Relaxed crystal structures

AgSb2As (P4mm), relaxed in r2SCAN:
{"group": "P4mm", "cell": {"a": 4.083, "c": 5.833}, "sites": [["Ag", "1a", 0, 0, 0], ["Sb", "1a", 0, 0, 0.4973], ["Sb", "1b", 0.5, 0.5, 0.9777], ["As", "1b", 0.5, 0.5, 0.5232]]}

CuSb2As (P4mm), relaxed in r2SCAN:
{"group": "P4mm", "cell": {"a": 3.974, "c": 5.618}, "sites": [["Cu", "1a", 0, 0, 0], ["Sb", "1a", 0, 0, 0.4955], ["Sb", "1b", 0.5, 0.5, 0.9936], ["As", "1b", 0.5, 0.5, 0.5135]]}

AuSb2As (P4mm), relaxed in r2SCAN:
{"group": "P4mm", "cell": {"a": 4.066, "c": 5.741}, "sites": [["Au", "1a", 0, 0, 0], ["Sb", "1a", 0, 0, 0.4982], ["Sb", "1b", 0.5, 0.5, 0.986], ["As", "1b", 0.5, 0.5, 0.5175]]}

AgBi2As (P4mm), relaxed in r2SCAN:
{"group": "P4mm", "cell": {"a": 4.206, "c": 5.991}, "sites": [["Ag", "1a", 0, 0, 0], ["Bi", "1a", 0, 0, 0.4982], ["Bi", "1b", 0.5, 0.5, 0.9818], ["As", "1b", 0.5, 0.5, 0.5203]]}

CuBiSbAs (P4/mmm), relaxed in r2SCAN:
{"group": "P4/mmm", "cell": {"a": 4.027, "c": 5.721}, "sites": [["Cu", "1a", 0, 0, 0], ["Bi", "1c", 0.5, 0.5, 0], ["Sb", "1b", 0, 0, 0.5], ["As", "1d", 0.5, 0.5, 0.5]]}
